Relaxed structures from a DFT study of H2S adsorbed on bare β-Mo2N(001)

They can include metastable forms and reference structures, such as a clean host or a free molecule. Learned potentials proposed many of the starting structures, and made any amorphous part.

A slab (H2Mo64N32S), relaxed in r2SCAN+rVV10 with the first 48 atoms held:
99
Lattice="12.0144 0 0 0 12.0144 0 0 0 23" pbc="T T F"
Mo 3.004 0 5
Mo 9.011 0 5
Mo 0 3.004 5
Mo 6.007 3.004 5
Mo 3.004 6.007 5
Mo 9.011 6.007 5
Mo 0 9.011 5
Mo 6.007 9.011 5
N 4.505 1.502 5.111
N 10.513 1.502 5.111
N 1.502 4.505 5.111
N 7.509 4.505 5.111
N 4.505 7.509 5.111
N 10.513 7.509 5.111
N 1.502 10.513 5.111
N 7.509 10.513 5.111
Mo 0 0 5.221
Mo 6.007 0 5.221
Mo 3.004 3.004 5.221
Mo 9.011 3.004 5.221
Mo 0 6.007 5.221
Mo 6.007 6.007 5.221
Mo 3.004 9.011 5.221
Mo 9.011 9.011 5.221
Mo 1.502 1.502 6.975
Mo 7.509 1.502 6.975
Mo 4.505 4.505 6.975
Mo 10.513 4.505 6.975
Mo 1.502 7.509 6.975
Mo 7.509 7.509 6.975
Mo 4.505 10.513 6.975
Mo 10.513 10.513 6.975
N 3.004 0 7.085
N 9.011 0 7.085
N 0 3.004 7.085
N 6.007 3.004 7.085
N 3.004 6.007 7.085
N 9.011 6.007 7.085
N 0 9.011 7.085
N 6.007 9.011 7.085
Mo 4.505 1.502 7.196
Mo 10.513 1.502 7.196
Mo 1.502 4.505 7.196
Mo 7.509 4.505 7.196
Mo 4.505 7.509 7.196
Mo 10.513 7.509 7.196
Mo 1.502 10.513 7.196
Mo 7.509 10.513 7.196
Mo 0.038 0.022 9.095
Mo 2.849 0.159 9.143
N 7.496 1.49 9.08
Mo 2.984 2.963 9.095
N 4.479 4.476 9.072
N 10.535 4.485 9.072
N 1.507 7.516 9.07
N 7.501 7.516 9.086
N 10.539 10.539 9.072
N 4.434 10.576 9.064
Mo 8.993 3.017 9.169
Mo 5.995 5.991 9.19
Mo 12.006 6.03 9.171
Mo 3.036 9.03 9.159
Mo 9.025 9.024 9.19
Mo 5.975 11.967 9.204
Mo 9.006 0 9.289
Mo 0.054 2.948 9.261
Mo 6.016 3.008 9.293
Mo 3.01 6.014 9.289
Mo 9.01 6.008 9.292
Mo 5.998 9.023 9.303
Mo 12.007 9.004 9.29
Mo 10.533 1.513 10.919
Mo 1.49 4.483 10.919
Mo 1.507 1.497 11.006
Mo 4.501 1.513 11.018
Mo 7.52 4.505 10.954
Mo 10.519 4.5 11.047
Mo 4.501 7.516 10.974
Mo 10.513 7.496 10.954
Mo 1.488 10.512 11.011
Mo 7.505 10.512 10.983
Mo 7.527 1.548 11.063
Mo 4.56 4.531 11.059
Mo 1.461 7.497 11.058
Mo 7.494 7.528 11.063
Mo 10.499 10.458 11.058
N 11.964 0.025 11.219
N 2.982 3.054 11.217
Mo 4.633 10.436 11.194
N 3.034 11.98 11.18
N 6.091 0.039 11.339
N 2.992 8.96 11.278
N 9.028 3.025 11.358
N 6.033 6.021 11.371
N 11.999 5.994 11.355
N 9.004 8.988 11.37
S 4.742 10.428 13.679
H 4.303 9.22 14.085
H 3.602 11.028 14.129

A slab (H2Mo64N32S), relaxed in r2SCAN+rVV10 with the first 48 atoms held:
99
Lattice="12.0144 0 0 0 12.0144 0 0 0 23" pbc="T T F"
Mo 3.004 0 5
Mo 9.011 0 5
Mo 0 3.004 5
Mo 6.007 3.004 5
Mo 3.004 6.007 5
Mo 9.011 6.007 5
Mo 0 9.011 5
Mo 6.007 9.011 5
N 4.505 1.502 5.111
N 10.513 1.502 5.111
N 1.502 4.505 5.111
N 7.509 4.505 5.111
N 4.505 7.509 5.111
N 10.513 7.509 5.111
N 1.502 10.513 5.111
N 7.509 10.513 5.111
Mo 0 0 5.221
Mo 6.007 0 5.221
Mo 3.004 3.004 5.221
Mo 9.011 3.004 5.221
Mo 0 6.007 5.221
Mo 6.007 6.007 5.221
Mo 3.004 9.011 5.221
Mo 9.011 9.011 5.221
Mo 1.502 1.502 6.975
Mo 7.509 1.502 6.975
Mo 4.505 4.505 6.975
Mo 10.513 4.505 6.975
Mo 1.502 7.509 6.975
Mo 7.509 7.509 6.975
Mo 4.505 10.513 6.975
Mo 10.513 10.513 6.975
N 3.004 0 7.085
N 9.011 0 7.085
N 0 3.004 7.085
N 6.007 3.004 7.085
N 3.004 6.007 7.085
N 9.011 6.007 7.085
N 0 9.011 7.085
N 6.007 9.011 7.085
Mo 4.505 1.502 7.196
Mo 10.513 1.502 7.196
Mo 1.502 4.505 7.196
Mo 7.509 4.505 7.196
Mo 4.505 7.509 7.196
Mo 10.513 7.509 7.196
Mo 1.502 10.513 7.196
Mo 7.509 10.513 7.196
Mo 0.041 0.02 9.095
Mo 2.845 0.155 9.143
N 7.502 1.496 9.072
Mo 2.982 2.966 9.095
N 4.479 4.479 9.072
N 10.534 4.484 9.072
N 1.514 7.521 9.079
N 7.502 7.517 9.087
N 10.542 10.539 9.072
N 4.442 10.583 9.063
Mo 8.989 3.013 9.17
Mo 5.994 5.993 9.19
Mo 12.002 6.026 9.169
Mo 3.051 9.042 9.2
Mo 9.028 9.023 9.19
Mo 5.987 11.98 9.165
Mo 0.056 2.949 9.26
Mo 6.015 3.011 9.29
Mo 3.005 6.012 9.29
Mo 9.01 6.008 9.292
Mo 5.995 9.019 9.303
Mo 12.01 9.003 9.293
Mo 9.005 12.009 9.289
Mo 10.535 1.514 10.919
Mo 1.49 4.485 10.919
Mo 1.506 1.497 11.006
Mo 4.507 1.516 11.012
Mo 7.522 4.505 10.954
Mo 10.518 4.499 11.047
Mo 4.506 7.515 10.983
Mo 10.514 7.498 10.954
Mo 1.491 10.517 11.018
Mo 7.503 10.517 10.975
Mo 7.521 1.543 11.059
Mo 4.56 4.52 11.058
Mo 1.456 7.492 11.062
Mo 7.49 7.524 11.064
Mo 10.489 10.457 11.059
N 11.965 0.022 11.217
N 2.98 3.054 11.219
Mo 4.587 10.39 11.195
N 3.039 11.985 11.18
N 6.061 0.013 11.286
N 2.967 8.93 11.334
N 9.024 3.019 11.355
N 6.03 6.014 11.37
N 11.993 5.99 11.358
N 8.997 8.986 11.371
S 4.584 10.279 13.679
H 5.79 10.718 14.091
H 3.982 11.419 14.126

A slab (H2Mo64N32S), relaxed in r2SCAN+rVV10 with the first 48 atoms held:
99
Lattice="12.0144 0 0 0 12.0144 0 0 0 23" pbc="T T F"
Mo 3.004 0 5
Mo 9.011 0 5
Mo 0 3.004 5
Mo 6.007 3.004 5
Mo 3.004 6.007 5
Mo 9.011 6.007 5
Mo 0 9.011 5
Mo 6.007 9.011 5
N 4.505 1.502 5.111
N 10.513 1.502 5.111
N 1.502 4.505 5.111
N 7.509 4.505 5.111
N 4.505 7.509 5.111
N 10.513 7.509 5.111
N 1.502 10.513 5.111
N 7.509 10.513 5.111
Mo 0 0 5.221
Mo 6.007 0 5.221
Mo 3.004 3.004 5.221
Mo 9.011 3.004 5.221
Mo 0 6.007 5.221
Mo 6.007 6.007 5.221
Mo 3.004 9.011 5.221
Mo 9.011 9.011 5.221
Mo 1.502 1.502 6.975
Mo 7.509 1.502 6.975
Mo 4.505 4.505 6.975
Mo 10.513 4.505 6.975
Mo 1.502 7.509 6.975
Mo 7.509 7.509 6.975
Mo 4.505 10.513 6.975
Mo 10.513 10.513 6.975
N 3.004 0 7.085
N 9.011 0 7.085
N 0 3.004 7.085
N 6.007 3.004 7.085
N 3.004 6.007 7.085
N 9.011 6.007 7.085
N 0 9.011 7.085
N 6.007 9.011 7.085
Mo 4.505 1.502 7.196
Mo 10.513 1.502 7.196
Mo 1.502 4.505 7.196
Mo 7.509 4.505 7.196
Mo 4.505 7.509 7.196
Mo 10.513 7.509 7.196
Mo 1.502 10.513 7.196
Mo 7.509 10.513 7.196
N 1.513 1.512 9.077
N 7.518 1.493 9.059
N 4.496 4.514 9.059
N 10.502 4.495 9.077
N 1.498 7.513 9.081
N 7.499 7.498 9.077
N 4.516 10.524 9.077
N 10.517 10.508 9.081
Mo 0.013 0.003 9.185
Mo 6.026 0.016 9.181
Mo 3.02 3.022 9.182
Mo 6.007 3.004 9.215
Mo 8.995 2.985 9.182
Mo 5.989 5.991 9.182
Mo 12.002 6.004 9.185
Mo 3.007 9.024 9.185
Mo 9.008 8.997 9.185
Mo 0 3.004 9.314
Mo 2.996 6.015 9.303
Mo 9.034 6.03 9.29
Mo 0 9.011 9.306
Mo 6.007 9.011 9.314
Mo 2.981 11.991 9.29
Mo 9.019 12.007 9.303
Mo 10.523 1.5 10.981
Mo 1.492 4.507 10.981
Mo 4.503 7.519 10.981
Mo 10.516 7.512 10.958
Mo 1.498 10.509 10.958
Mo 7.511 10.502 10.981
Mo 1.476 1.454 11.066
Mo 4.485 1.481 11.122
Mo 7.394 1.619 11.07
Mo 4.622 4.389 11.07
Mo 7.53 4.527 11.122
Mo 10.539 4.553 11.066
Mo 1.521 7.489 11.064
Mo 7.556 7.535 11.066
Mo 4.458 10.487 11.066
Mo 10.493 10.532 11.064
N 2.918 3.037 11.305
N 9.097 2.971 11.305
N 5.974 6.093 11.305
N 6.041 11.929 11.304
N -0.001 6.042 11.39
N 2.969 9.012 11.39
N 9.046 9.009 11.39
N 0.001 11.98 11.39
S 6.008 3.004 12.566
H 4.013 1.008 12.719
H 8.005 5.003 12.718

A slab (H2Mo64N32S), relaxed in r2SCAN+rVV10 with the first 48 atoms held:
99
Lattice="12.0144 0 0 0 12.0144 0 0 0 23" pbc="T T F"
Mo 3.004 0 5
Mo 9.011 0 5
Mo 0 3.004 5
Mo 6.007 3.004 5
Mo 3.004 6.007 5
Mo 9.011 6.007 5
Mo 0 9.011 5
Mo 6.007 9.011 5
N 4.505 1.502 5.111
N 10.513 1.502 5.111
N 1.502 4.505 5.111
N 7.509 4.505 5.111
N 4.505 7.509 5.111
N 10.513 7.509 5.111
N 1.502 10.513 5.111
N 7.509 10.513 5.111
Mo 0 0 5.221
Mo 6.007 0 5.221
Mo 3.004 3.004 5.221
Mo 9.011 3.004 5.221
Mo 0 6.007 5.221
Mo 6.007 6.007 5.221
Mo 3.004 9.011 5.221
Mo 9.011 9.011 5.221
Mo 1.502 1.502 6.975
Mo 7.509 1.502 6.975
Mo 4.505 4.505 6.975
Mo 10.513 4.505 6.975
Mo 1.502 7.509 6.975
Mo 7.509 7.509 6.975
Mo 4.505 10.513 6.975
Mo 10.513 10.513 6.975
N 3.004 0 7.085
N 9.011 0 7.085
N 0 3.004 7.085
N 6.007 3.004 7.085
N 3.004 6.007 7.085
N 9.011 6.007 7.085
N 0 9.011 7.085
N 6.007 9.011 7.085
Mo 4.505 1.502 7.196
Mo 10.513 1.502 7.196
Mo 1.502 4.505 7.196
Mo 7.509 4.505 7.196
Mo 4.505 7.509 7.196
Mo 10.513 7.509 7.196
Mo 1.502 10.513 7.196
Mo 7.509 10.513 7.196
N 1.502 1.514 9.082
N 7.51 1.499 9.069
N 4.502 4.507 9.069
N 10.505 4.505 9.078
N 1.508 7.523 9.087
N 7.516 7.495 9.077
N 4.518 10.52 9.078
N 10.522 10.514 9.082
Mo 0.018 0.012 9.205
Mo 6.012 0.005 9.152
Mo 3 3.004 9.182
Mo 8.991 2.995 9.186
Mo 6.008 5.993 9.178
Mo 12.007 6.019 9.181
Mo 3.016 9.032 9.206
Mo 9.019 8.997 9.183
Mo 2.99 11.999 9.243
Mo 9.026 0.006 9.305
Mo 12.012 3.013 9.297
Mo 6.056 3.055 9.252
Mo 2.989 5.998 9.305
Mo 9.024 6.014 9.307
Mo 6.014 9.016 9.256
Mo 11.977 8.974 9.305
Mo 4.456 1.444 11.04
Mo 10.52 1.505 10.978
Mo 1.507 4.503 10.977
Mo 7.501 4.504 10.996
Mo 4.515 7.514 10.998
Mo 10.518 7.516 10.981
Mo 7.507 10.525 10.992
Mo 1.552 10.57 11.014
Mo 1.567 1.359 11.096
Mo 7.52 1.579 11.065
Mo 4.55 4.479 11.062
Mo 10.54 4.505 11.061
Mo 1.478 7.448 11.071
Mo 7.467 7.579 11.064
Mo 4.37 10.511 11.093
Mo 10.47 10.513 11.068
N 2.962 3.048 11.315
N 6.021 6.01 11.346
H 5.983 9.01 11.324
N 6.054 11.999 11.252
H 5.963 2.952 11.365
N 9.047 3.033 11.374
N 11.991 6 11.391
N 2.95 8.925 11.358
N 9.031 8.998 11.376
N 11.943 11.999 11.364
S 3.059 0.022 12.623

A slab (H2Mo64N32S), relaxed in rev-vdW-DF2 with the first 48 atoms held:
99
Lattice="12.0456 0 0 0 12.0456 0 0 0 23.0598" pbc="T T F"
Mo 3.012 0 5.013
Mo 9.034 0 5.013
Mo 0 3.012 5.013
Mo 6.023 3.012 5.013
Mo 3.012 6.023 5.013
Mo 9.034 6.023 5.013
Mo 0 9.034 5.013
Mo 6.023 9.034 5.013
N 4.517 1.506 5.124
N 10.54 1.506 5.124
N 1.506 4.517 5.124
N 7.529 4.517 5.124
N 4.517 7.529 5.124
N 10.54 7.529 5.124
N 1.506 10.54 5.124
N 7.529 10.54 5.124
Mo 0 0 5.235
Mo 6.023 0 5.235
Mo 3.012 3.012 5.235
Mo 9.034 3.012 5.235
Mo 0 6.023 5.235
Mo 6.023 6.023 5.235
Mo 3.012 9.034 5.235
Mo 9.034 9.034 5.235
Mo 1.506 1.506 6.993
Mo 7.529 1.506 6.993
Mo 4.517 4.517 6.993
Mo 10.54 4.517 6.993
Mo 1.506 7.529 6.993
Mo 7.529 7.529 6.993
Mo 4.517 10.54 6.993
Mo 10.54 10.54 6.993
N 3.012 0 7.103
N 9.034 0 7.103
N 0 3.012 7.103
N 6.023 3.012 7.103
N 3.012 6.023 7.103
N 9.034 6.023 7.103
N 0 9.034 7.103
N 6.023 9.034 7.103
Mo 4.517 1.506 7.215
Mo 10.54 1.506 7.215
Mo 1.506 4.517 7.215
Mo 7.529 4.517 7.215
Mo 4.517 7.529 7.215
Mo 10.54 7.529 7.215
Mo 1.506 10.54 7.215
Mo 7.529 10.54 7.215
Mo 0.032 0.015 9.125
N 7.518 1.496 9.104
Mo 2.998 2.977 9.125
N 4.496 4.493 9.096
N 10.562 4.495 9.096
N 1.512 7.535 9.099
N 7.519 7.537 9.11
N 4.446 10.606 9.084
N 10.562 10.561 9.095
Mo 2.857 0.155 9.164
Mo 9.018 3.022 9.193
Mo 6.013 6.011 9.21
Mo 12.039 6.042 9.194
Mo 9.044 9.045 9.21
Mo 3.042 9.058 9.198
Mo 5.992 12.007 9.221
Mo 0.053 2.958 9.284
Mo 6.024 3.007 9.316
Mo 3.016 6.03 9.31
Mo 9.034 6.023 9.311
Mo 0.001 9.034 9.314
Mo 6.011 9.047 9.325
Mo 9.028 12.044 9.309
Mo 1.512 1.5 11.048
Mo 10.558 1.521 10.96
Mo 1.49 4.497 10.961
Mo 7.534 4.514 10.993
Mo 4.518 7.527 11.014
Mo 10.543 7.522 10.993
Mo 7.53 10.535 11.02
Mo 4.506 1.508 11.063
Mo 7.545 1.543 11.096
Mo 4.559 4.535 11.09
Mo 10.544 4.514 11.078
Mo 1.472 7.517 11.094
Mo 7.518 7.541 11.096
Mo 1.5 10.547 11.059
Mo 10.526 10.498 11.089
N 11.997 0.024 11.246
N 2.989 3.059 11.246
Mo 4.619 10.467 11.22
N 3.038 12.013 11.203
N 3.001 8.976 11.323
N 6.101 0.026 11.355
N 9.048 3.031 11.376
N 6.044 6.029 11.388
N 12.031 6.012 11.375
N 9.031 9.014 11.388
S 4.754 10.462 13.712
H 4.279 9.249 14.103
H 3.613 11.087 14.165

A slab (H2Mo64N32S), relaxed in vdW-DF2 with the first 48 atoms held:
99
Lattice="12.3616 0 0 0 12.3616 0 0 0 23.6647" pbc="T T F"
Mo 3.091 0 5.145
Mo 9.271 0 5.145
Mo 0 3.091 5.145
Mo 6.181 3.091 5.145
Mo 3.091 6.181 5.145
Mo 9.271 6.181 5.145
Mo 0 9.271 5.145
Mo 6.181 9.271 5.145
N 4.635 1.545 5.259
N 10.817 1.545 5.259
N 1.545 4.635 5.259
N 7.726 4.635 5.259
N 4.635 7.726 5.259
N 10.817 7.726 5.259
N 1.545 10.817 5.259
N 7.726 10.817 5.259
Mo 0 0 5.372
Mo 6.181 0 5.372
Mo 3.091 3.091 5.372
Mo 9.271 3.091 5.372
Mo 0 6.181 5.372
Mo 6.181 6.181 5.372
Mo 3.091 9.271 5.372
Mo 9.271 9.271 5.372
Mo 1.545 1.545 7.177
Mo 7.726 1.545 7.177
Mo 4.635 4.635 7.177
Mo 10.817 4.635 7.177
Mo 1.545 7.726 7.177
Mo 7.726 7.726 7.177
Mo 4.635 10.817 7.177
Mo 10.817 10.817 7.177
N 3.091 0 7.29
N 9.271 0 7.29
N 0 3.091 7.29
N 6.181 3.091 7.29
N 3.091 6.181 7.29
N 9.271 6.181 7.29
N 0 9.271 7.29
N 6.181 9.271 7.29
Mo 4.635 1.545 7.404
Mo 10.817 1.545 7.404
Mo 1.545 4.635 7.404
Mo 7.726 4.635 7.404
Mo 4.635 7.726 7.404
Mo 10.817 7.726 7.404
Mo 1.545 10.817 7.404
Mo 7.726 10.817 7.404
N 4.61 4.607 9.347
N 10.826 4.628 9.347
N 1.553 7.733 9.347
N 10.841 10.843 9.346
N 4.57 10.873 9.337
Mo 0.042 0.023 9.359
Mo 2.902 0.195 9.402
N 7.71 1.529 9.359
Mo 3.069 3.044 9.357
Mo 9.25 3.109 9.441
Mo 12.349 6.208 9.446
N 7.716 7.735 9.368
Mo 3.134 9.293 9.429
Mo 6.17 6.167 9.466
Mo 9.283 9.285 9.465
Mo 6.142 12.299 9.487
Mo 0.067 3.023 9.567
Mo 6.189 3.093 9.6
Mo 3.105 6.197 9.593
Mo 9.269 6.183 9.599
Mo 6.174 9.281 9.616
Mo 12.359 9.268 9.596
Mo 9.259 12.357 9.593
Mo 1.532 1.557 11.337
Mo 10.841 1.555 11.26
Mo 1.536 4.608 11.259
Mo 7.738 4.63 11.3
Mo 4.629 7.731 11.323
Mo 10.818 7.714 11.299
Mo 7.729 10.812 11.331
Mo 4.627 1.564 11.366
Mo 7.747 1.595 11.402
Mo 10.828 4.629 11.38
Mo 4.7 4.671 11.395
Mo 1.494 7.709 11.395
Mo 7.716 7.738 11.408
Mo 1.527 10.813 11.358
Mo 10.798 10.757 11.394
N 12.307 0.026 11.531
N 3.068 3.146 11.527
Mo 4.767 10.753 11.532
N 3.121 12.329 11.452
N 3.08 9.214 11.591
N 6.278 0.043 11.669
N 9.292 3.113 11.682
N 6.213 6.195 11.705
N 12.344 6.166 11.683
N 9.266 9.243 11.701
S 4.85 10.754 14.132
H 4.334 9.557 14.5
H 3.723 11.413 14.542

A slab (H2Mo64N32S), relaxed in RPBE with the first 48 atoms held:
99
Lattice="12.137 0 0 0 12.137 0 0 0 23.2346" pbc="T T F"
Mo 3.035 0 5.051
Mo 9.103 0 5.051
Mo 0 3.035 5.051
Mo 6.068 3.035 5.051
Mo 3.035 6.068 5.051
Mo 9.103 6.068 5.051
Mo 0 9.103 5.051
Mo 6.068 9.103 5.051
N 4.551 1.517 5.163
N 10.62 1.517 5.163
N 1.517 4.551 5.163
N 7.586 4.551 5.163
N 4.551 7.586 5.163
N 10.62 7.586 5.163
N 1.517 10.62 5.163
N 7.586 10.62 5.163
Mo 0 0 5.274
Mo 6.068 0 5.274
Mo 3.035 3.035 5.274
Mo 9.103 3.035 5.274
Mo 0 6.068 5.274
Mo 6.068 6.068 5.274
Mo 3.035 9.103 5.274
Mo 9.103 9.103 5.274
Mo 1.517 1.517 7.046
Mo 7.586 1.517 7.046
Mo 4.551 4.551 7.046
Mo 10.62 4.551 7.046
Mo 1.517 7.586 7.046
Mo 7.586 7.586 7.046
Mo 4.551 10.62 7.046
Mo 10.62 10.62 7.046
N 3.035 0 7.157
N 9.103 0 7.157
N 0 3.035 7.157
N 6.068 3.035 7.157
N 3.035 6.068 7.157
N 9.103 6.068 7.157
N 0 9.103 7.157
N 6.068 9.103 7.157
Mo 4.551 1.517 7.269
Mo 10.62 1.517 7.269
Mo 1.517 4.551 7.269
Mo 7.586 4.551 7.269
Mo 4.551 7.586 7.269
Mo 10.62 7.586 7.269
Mo 1.517 10.62 7.269
Mo 7.586 10.62 7.269
Mo 0.027 0.01 9.211
Mo 2.876 0.159 9.237
N 7.576 1.508 9.174
Mo 3.025 3.006 9.211
N 4.534 4.531 9.168
N 10.639 4.533 9.168
N 1.523 7.593 9.171
N 7.577 7.594 9.184
N 10.639 10.637 9.168
N 4.489 10.679 9.164
Mo 9.084 3.047 9.277
Mo 6.061 6.056 9.297
Mo 12.126 6.089 9.278
Mo 3.073 9.131 9.297
Mo 9.114 9.112 9.297
Mo 6.036 12.093 9.311
Mo 9.097 0.001 9.381
Mo 0.052 2.981 9.356
Mo 6.076 3.036 9.386
Mo 3.036 6.075 9.381
Mo 9.101 6.07 9.385
Mo 6.059 9.115 9.406
Mo 12.132 9.095 9.384
Mo 10.64 1.532 11.04
Mo 1.502 4.531 11.041
Mo 1.525 1.51 11.123
Mo 4.536 1.515 11.14
Mo 7.593 4.549 11.076
Mo 4.549 7.583 11.096
Mo 10.623 7.577 11.076
Mo 1.516 10.632 11.137
Mo 7.583 10.616 11.102
Mo 7.604 1.559 11.171
Mo 10.626 4.547 11.155
Mo 4.598 4.57 11.168
Mo 1.481 7.572 11.169
Mo 7.575 7.599 11.176
Mo 10.604 10.573 11.167
Mo 4.652 10.541 11.323
N 3.057 12.108 11.289
N 12.084 0.027 11.351
N 3.008 3.087 11.351
N 3.017 9.034 11.441
N 6.152 0.03 11.457
N 9.118 3.055 11.482
N 6.091 6.075 11.495
N 12.121 6.056 11.48
N 9.1 9.081 11.493
S 4.898 10.505 13.841
H 4.555 9.265 14.276
H 3.773 11.038 14.427

A slab (H2Mo64N32S), relaxed in rev-vdW-DF2 with the first 48 atoms held:
99
Lattice="12.0456 0 0 0 12.0456 0 0 0 23.0598" pbc="T T F"
Mo 3.012 0 5.013
Mo 9.034 0 5.013
Mo 0 3.012 5.013
Mo 6.023 3.012 5.013
Mo 3.012 6.023 5.013
Mo 9.034 6.023 5.013
Mo 0 9.034 5.013
Mo 6.023 9.034 5.013
N 4.517 1.506 5.124
N 10.54 1.506 5.124
N 1.506 4.517 5.124
N 7.529 4.517 5.124
N 4.517 7.529 5.124
N 10.54 7.529 5.124
N 1.506 10.54 5.124
N 7.529 10.54 5.124
Mo 0 0 5.235
Mo 6.023 0 5.235
Mo 3.012 3.012 5.235
Mo 9.034 3.012 5.235
Mo 0 6.023 5.235
Mo 6.023 6.023 5.235
Mo 3.012 9.034 5.235
Mo 9.034 9.034 5.235
Mo 1.506 1.506 6.993
Mo 7.529 1.506 6.993
Mo 4.517 4.517 6.993
Mo 10.54 4.517 6.993
Mo 1.506 7.529 6.993
Mo 7.529 7.529 6.993
Mo 4.517 10.54 6.993
Mo 10.54 10.54 6.993
N 3.012 0 7.103
N 9.034 0 7.103
N 0 3.012 7.103
N 6.023 3.012 7.103
N 3.012 6.023 7.103
N 9.034 6.023 7.103
N 0 9.034 7.103
N 6.023 9.034 7.103
Mo 4.517 1.506 7.215
Mo 10.54 1.506 7.215
Mo 1.506 4.517 7.215
Mo 7.529 4.517 7.215
Mo 4.517 7.529 7.215
Mo 10.54 7.529 7.215
Mo 1.506 10.54 7.215
Mo 7.529 10.54 7.215
N 1.503 1.513 9.107
N 7.528 1.503 9.1
N 4.514 4.517 9.1
N 10.535 4.519 9.103
N 1.508 7.537 9.107
N 7.534 7.519 9.102
N 4.522 10.543 9.1
N 10.546 10.541 9.105
Mo 0.013 0.006 9.223
Mo 6.02 0.001 9.199
Mo 3.008 3.006 9.212
Mo 9.02 3.008 9.207
Mo 6.024 6.012 9.201
Mo 12.041 6.032 9.205
Mo 3.018 9.048 9.22
Mo 9.039 9.027 9.205
Mo 9.044 0.004 9.326
Mo 12.042 3.019 9.316
Mo 6.063 3.054 9.276
Mo 3.005 6.018 9.326
Mo 9.041 6.025 9.326
Mo 6.028 9.036 9.277
Mo 12.012 9.002 9.319
Mo 3.005 12.039 9.263
Mo 10.544 1.509 11.019
Mo 1.505 4.517 11.019
Mo 7.526 4.516 11.035
Mo 4.516 7.524 11.037
Mo 10.545 7.533 11.019
Mo 7.535 10.547 11.038
Mo 1.578 1.388 11.127
Mo 4.463 1.447 11.084
Mo 7.542 1.561 11.099
Mo 4.551 4.507 11.098
Mo 10.562 4.515 11.094
Mo 1.482 7.483 11.1
Mo 7.497 7.578 11.096
Mo 10.512 10.535 11.099
Mo 1.56 10.598 11.056
Mo 4.418 10.577 11.122
N 2.979 3.059 11.347
H 6.008 9.048 11.326
N 6.076 12.039 11.316
H 5.977 2.962 11.365
N 9.063 3.036 11.392
N 6.037 6.024 11.372
N 12.026 6.018 11.405
N 2.978 8.967 11.362
N 9.054 9.021 11.392
N 11.983 12.039 11.376
S 3.042 0.007 12.65

A slab (H2Mo64N32S), relaxed in vdW-DF2 with the first 48 atoms held:
99
Lattice="12.3616 0 0 0 12.3616 0 0 0 23.6647" pbc="T T F"
Mo 3.091 0 5.145
Mo 9.271 0 5.145
Mo 0 3.091 5.145
Mo 6.181 3.091 5.145
Mo 3.091 6.181 5.145
Mo 9.271 6.181 5.145
Mo 0 9.271 5.145
Mo 6.181 9.271 5.145
N 4.635 1.545 5.259
N 10.817 1.545 5.259
N 1.545 4.635 5.259
N 7.726 4.635 5.259
N 4.635 7.726 5.259
N 10.817 7.726 5.259
N 1.545 10.817 5.259
N 7.726 10.817 5.259
Mo 0 0 5.372
Mo 6.181 0 5.372
Mo 3.091 3.091 5.372
Mo 9.271 3.091 5.372
Mo 0 6.181 5.372
Mo 6.181 6.181 5.372
Mo 3.091 9.271 5.372
Mo 9.271 9.271 5.372
Mo 1.545 1.545 7.177
Mo 7.726 1.545 7.177
Mo 4.635 4.635 7.177
Mo 10.817 4.635 7.177
Mo 1.545 7.726 7.177
Mo 7.726 7.726 7.177
Mo 4.635 10.817 7.177
Mo 10.817 10.817 7.177
N 3.091 0 7.29
N 9.271 0 7.29
N 0 3.091 7.29
N 6.181 3.091 7.29
N 3.091 6.181 7.29
N 9.271 6.181 7.29
N 0 9.271 7.29
N 6.181 9.271 7.29
Mo 4.635 1.545 7.404
Mo 10.817 1.545 7.404
Mo 1.545 4.635 7.404
Mo 7.726 4.635 7.404
Mo 4.635 7.726 7.404
Mo 10.817 7.726 7.404
Mo 1.545 10.817 7.404
Mo 7.726 10.817 7.404
N 7.726 1.541 9.343
N 4.63 4.634 9.343
Mo 6.185 0.01 9.413
N 1.542 1.561 9.354
N 10.807 4.634 9.36
Mo 6.178 6.168 9.447
N 1.551 7.741 9.369
N 7.732 7.712 9.354
N 4.652 10.823 9.354
N 10.828 10.819 9.363
Mo 0.019 0.013 9.482
Mo 3.088 3.083 9.456
Mo 9.25 3.083 9.459
Mo 6.245 3.158 9.545
Mo 12.352 6.19 9.454
Mo 3.104 9.29 9.486
Mo 9.276 9.26 9.455
Mo 3.073 12.34 9.527
Mo 9.285 0.005 9.611
Mo 0.002 3.099 9.607
Mo 3.077 6.169 9.611
Mo 9.283 6.187 9.617
Mo 12.313 9.224 9.611
Mo 6.184 9.279 9.556
Mo 10.824 1.545 11.326
Mo 1.555 4.629 11.327
Mo 7.735 4.657 11.334
Mo 4.632 7.705 11.344
Mo 10.822 7.736 11.328
Mo 7.732 10.855 11.334
Mo 1.621 1.38 11.433
Mo 4.582 1.469 11.392
Mo 7.764 1.64 11.4
Mo 4.684 4.626 11.397
Mo 10.853 4.63 11.404
Mo 1.516 7.652 11.413
Mo 7.698 7.795 11.4
Mo 4.447 10.812 11.433
Mo 10.759 10.806 11.409
Mo 1.581 10.868 11.354
N 3.047 3.144 11.63
H 6.117 9.268 11.599
N 6.237 12.343 11.555
H 6.054 2.946 11.669
N 9.313 3.134 11.708
N 6.207 6.184 11.676
N 12.332 6.17 11.721
N 3.022 9.164 11.692
N 9.286 9.256 11.709
N 12.275 12.339 11.687
S 3.157 0.028 13.032
